Relaxed structures from a DFT study of interstitial O in amorphous In-Ga-Zn oxide (In:Ga:Zn = 3:1:1)

They can include metastable forms and reference structures, such as a clean host or a free molecule. Learned potentials proposed many of the starting structures, and made any amorphous part.

A periodic cell (Ga14In42O99Zn14, charge -2), relaxed in r2SCAN:
169
Lattice="13.0071 0 0 0 13.0071 0 0 0 13.0071" pbc="T T T"
O 3.188 5.824 0.041
O 2.344 8.546 0.047
O 11.775 0.767 0.062
O 3.433 11.616 0.186
O 8.069 8.414 0.313
O 10.357 5.682 0.525
Ga 5.039 6.044 0.583
Zn 11.504 10.426 0.623
O 6.955 5.512 0.749
Ga 1.837 6.89 0.71
Ga 11.596 7.083 0.682
O 8.88 0.577 0.795
Ga 8.05 2.156 0.839
In 3.245 3.474 0.873
Zn 8.455 10.24 0.878
In 12.589 2.435 0.997
O 1.178 3.817 0.977
Ga 3.174 0.345 1.226
In 1.934 10.33 1.154
Ga 4.986 11.09 1.302
O 6.279 2.212 1.446
O 5.421 7.741 1.379
O 1.454 12.629 1.402
O 11.585 8.756 1.514
O 4.528 4.772 1.976
In 7.559 7.245 2.037
O 11.66 11.801 2.121
Zn 10.072 0.005 2.174
O 8.647 3.304 2.228
O 6.459 10.486 2.207
In 6.588 4.141 2.33
O 4.635 12.707 2.253
O 11.784 3.723 2.395
In 10.087 4.93 2.443
O 9.08 11.21 2.386
O 3.372 1.995 2.52
O 1.914 6.672 2.514
O 3.729 10.191 2.529
O 12.097 6.555 2.607
O 0.857 9.663 2.843
In 0.456 5.048 2.94
O 9.263 6.691 3.041
O 0.284 1.642 3.087
In 5.473 1.387 3.234
Ga 12.43 8.344 3.154
In 0.331 12.389 3.236
O 6.514 5.918 3.425
In 3.603 5.858 3.488
In 5.412 8.98 3.455
Zn 10.6 10.89 3.601
O 7.56 8.764 3.655
O 10.337 1.116 3.772
Ga 2.034 1.852 3.814
O 2.139 4.208 3.839
In 7.534 11.255 3.845
O 7.257 0.421 4.014
O 2.159 12.967 4.029
In 8.602 2.304 4.242
O 6.551 3.116 4.246
Zn 2.158 8.887 4.153
O 11.088 9.162 4.249
In 11.798 2.66 4.271
O 3.856 7.842 4.32
In 3.793 11.719 4.29
O 9.936 4.025 4.495
In 9.291 8.084 4.598
O 0.397 8.071 4.945
O 5.588 10.636 4.923
O 12.183 11.752 4.878
O 12.576 4.589 4.999
O 4.734 0.612 5.104
O 9.229 11.504 5.121
In 6.422 5.131 5.314
O 4.297 5.215 5.332
O 2.445 10.454 5.283
Zn 10.707 12.986 5.489
O 1.935 2.169 5.629
Ga 10.903 5.115 5.68
O 10.456 6.864 5.835
In 12.558 9.926 5.778
O 6.28 7.202 5.946
In 2.214 4.35 5.961
In 6.79 0.677 6.121
O 11.831 1.702 6.118
O 8.681 1.614 6.236
In 4.158 7.113 6.42
O 2.14 6.401 6.529
O 8.692 8.949 6.522
In 3.586 1.287 6.766
Ga 0.67 7.416 6.787
Zn 5.427 10.523 6.941
O 7.115 4.307 7.03
Zn 0.419 1.926 7.166
Ga 7.377 7.816 7.234
In 9.087 11.078 7.183
O 3.614 3.459 7.305
O 10.502 4.388 7.341
O 0.784 9.162 7.35
O 11.078 10.012 7.277
O 6.958 11.932 7.281
In 2.384 10.54 7.363
O 3.9 8.999 7.525
O 3.97 12.068 7.502
O 10.51 12.731 7.519
In 10.305 1.9 7.644
O 0.866 3.976 7.618
O 5.594 1.582 7.654
In 10.385 7.971 7.666
O 12.346 6.817 8.017
O 0.882 11.917 7.977
In 5.442 3.951 8.244
O 8.583 6.799 8.17
O 6.403 9.058 8.211
Zn 11.992 11.595 8.244
O 2.017 1.432 8.264
O 4.966 6.16 8.254
In 12.156 4.584 8.586
In 8.53 4.787 8.571
O 12.089 2.37 8.901
In 5.58 12.916 8.924
In 2.266 3.347 9.049
O 9.317 2.942 9.122
In 4.713 7.953 9.246
O 8.804 10.799 9.267
Ga 7.213 10.033 9.61
In 1.891 12.857 9.594
O 10.381 8.448 9.711
O 6.911 4.009 9.814
O 4.183 3.411 9.896
O 5.787 11.12 9.866
O 2.975 6.923 10.138
O 11.986 11.123 10.144
O 3.9 0.187 10.336
In 12.157 7.445 10.323
O 2.205 10.92 10.437
In 8.213 2.001 10.523
O 11.917 5.395 10.466
Zn 10.251 10.381 10.499
O 6.439 1.021 10.607
O 0.782 8.644 10.606
O 9.921 0.784 10.792
O 1.795 4.232 10.845
O 7.334 8.611 10.754
In 11.828 1.644 10.868
O 8.893 5.649 10.949
Ga 0.466 10.437 10.905
O 4.256 9.053 11.004
O 0.64 0.614 11.051
In 3.713 5.205 11.05
Ga 2.512 8.327 11.211
In 4.229 11.219 11.275
In 4.73 1.96 11.364
In 9.106 7.691 11.415
In 7.043 4.851 11.725
O 5.531 6.492 11.744
Zn 10.439 4.756 11.831
Zn 0.339 4.683 11.99
O 11.056 7.887 12.075
O 11.842 3.355 12.156
O 8.211 3.118 12.293
O 4.917 3.877 12.379
In 6.015 8.589 12.414
Zn 9.955 12.789 12.402
O 9.912 10.843 12.468
O 5.802 10.64 12.681
O 0.286 10.754 12.736
Zn 0.396 12.739 12.758
O 3.34 1.595 12.888
O 0.249 6.426 12.934

A periodic cell (Ga14In42O99Zn14, charge -2), relaxed in HSE06:
169
Lattice="13.0071 0 0 0 13.0071 0 0 0 13.0071" pbc="T T T"
O 2.332 8.553 0.046
O 11.819 0.805 0.066
O 3.199 5.844 0.055
O 3.436 11.623 0.188
O 8.083 8.4 0.324
O 10.395 5.662 0.545
Ga 5.048 6.035 0.591
Zn 11.536 10.436 0.618
Ga 1.84 6.895 0.718
Ga 11.608 7.079 0.683
O 8.896 0.596 0.789
Ga 8.032 2.154 0.842
O 6.951 5.489 0.756
In 3.253 3.463 0.904
Zn 8.527 10.219 0.855
In 12.597 2.472 1
O 1.197 3.814 1.003
In 1.94 10.337 1.146
Ga 3.177 0.338 1.229
Ga 4.976 11.082 1.311
O 5.445 7.729 1.38
O 1.458 12.63 1.405
O 6.274 2.2 1.475
O 11.585 8.758 1.496
O 4.522 4.779 1.996
In 7.564 7.23 2.039
O 11.643 11.809 2.122
Zn 10.045 0.006 2.193
O 8.637 3.296 2.228
O 6.432 10.489 2.238
In 6.578 4.128 2.336
O 4.626 12.706 2.264
O 11.784 3.728 2.409
In 10.069 4.912 2.441
O 9.062 11.207 2.386
O 1.906 6.685 2.515
O 3.716 10.191 2.523
O 3.36 1.99 2.55
O 12.12 6.573 2.598
O 0.851 9.675 2.822
In 0.44 5.064 2.974
O 9.279 6.689 3.024
O 0.273 1.637 3.113
Ga 12.431 8.355 3.136
In 0.312 12.386 3.222
In 5.468 1.379 3.254
O 6.572 5.884 3.43
In 3.573 5.865 3.487
In 5.418 8.987 3.456
O 7.553 8.736 3.647
Zn 10.585 10.877 3.595
O 10.319 1.121 3.785
Ga 2.023 1.796 3.832
In 7.524 11.261 3.842
O 2.118 4.27 3.877
O 7.241 0.411 4.034
O 2.135 12.93 4.033
Zn 2.159 8.904 4.135
O 6.543 3.101 4.243
O 11.07 9.145 4.231
In 8.584 2.302 4.254
In 11.78 2.659 4.275
O 3.869 7.842 4.301
In 3.802 11.72 4.275
O 9.91 4.015 4.495
In 9.277 8.068 4.591
O 0.389 8.085 4.93
O 5.592 10.637 4.919
O 12.177 11.729 4.865
O 12.527 4.583 4.998
O 4.718 0.599 5.107
O 9.214 11.485 5.118
In 6.403 5.131 5.307
O 4.296 5.232 5.321
O 2.503 10.444 5.274
Zn 10.704 12.974 5.484
O 1.969 2.175 5.631
Ga 10.867 5.109 5.679
O 10.418 6.854 5.836
In 12.514 9.901 5.762
In 2.252 4.359 5.976
O 6.277 7.192 5.955
In 6.794 0.66 6.136
O 11.828 1.709 6.124
O 8.677 1.598 6.23
In 4.158 7.131 6.398
O 2.143 6.415 6.515
O 8.681 8.932 6.525
In 3.604 1.292 6.776
Ga 0.674 7.429 6.77
Zn 5.418 10.544 6.937
O 7.076 4.307 7.016
Zn 0.431 1.955 7.154
Ga 7.364 7.81 7.247
In 9.085 11.06 7.174
O 3.631 3.465 7.317
O 0.782 9.179 7.309
O 11.066 9.989 7.268
In 2.38 10.547 7.333
O 6.963 11.921 7.284
O 10.491 4.409 7.356
O 3.886 8.997 7.517
O 3.968 12.058 7.523
O 10.514 12.711 7.507
O 5.588 1.548 7.646
In 10.305 1.866 7.644
O 0.886 3.982 7.622
In 10.364 7.953 7.664
O 12.347 6.829 7.988
O 0.902 11.909 7.989
O 4.939 6.186 8.231
O 8.57 6.779 8.169
O 6.389 9.041 8.238
Zn 12.006 11.571 8.236
O 2.029 1.439 8.266
In 5.428 4.018 8.265
In 8.513 4.761 8.521
In 12.166 4.6 8.559
O 12.059 2.402 8.902
In 5.571 12.918 8.94
O 9.221 2.888 9.046
In 2.283 3.346 9.048
In 4.672 7.959 9.228
O 8.802 10.782 9.248
Ga 7.207 10.034 9.612
In 1.91 12.855 9.586
O 10.385 8.429 9.702
O 6.904 4.093 9.804
O 4.19 3.426 9.905
O 5.811 11.147 9.9
O 11.998 11.091 10.13
O 2.986 6.908 10.166
In 12.16 7.458 10.311
O 3.904 0.187 10.35
O 11.949 5.413 10.433
In 8.223 1.986 10.532
Zn 10.252 10.381 10.482
O 2.212 10.937 10.453
O 6.429 1.06 10.592
O 0.792 8.641 10.601
O 9.953 0.825 10.806
O 1.81 4.222 10.834
O 7.368 8.645 10.787
In 11.859 1.672 10.868
Ga 0.482 10.435 10.899
O 0.639 0.608 11.021
O 8.91 5.656 10.99
O 4.253 9.05 10.985
In 3.707 5.197 11.084
Ga 2.517 8.319 11.22
In 4.231 11.209 11.281
In 4.724 1.969 11.37
In 9.114 7.687 11.414
In 7.062 4.869 11.725
Zn 10.487 4.8 11.825
O 5.545 6.489 11.761
Zn 0.361 4.701 11.973
O 11.871 3.373 12.145
O 11.059 7.854 12.063
O 8.148 3.094 12.285
O 4.882 3.874 12.399
In 6.031 8.575 12.419
Zn 9.991 12.817 12.411
O 9.939 10.862 12.459
O 5.77 10.605 12.698
O 0.304 10.767 12.726
Zn 0.418 12.755 12.746
O 3.361 1.597 12.911
O 0.263 6.428 12.933
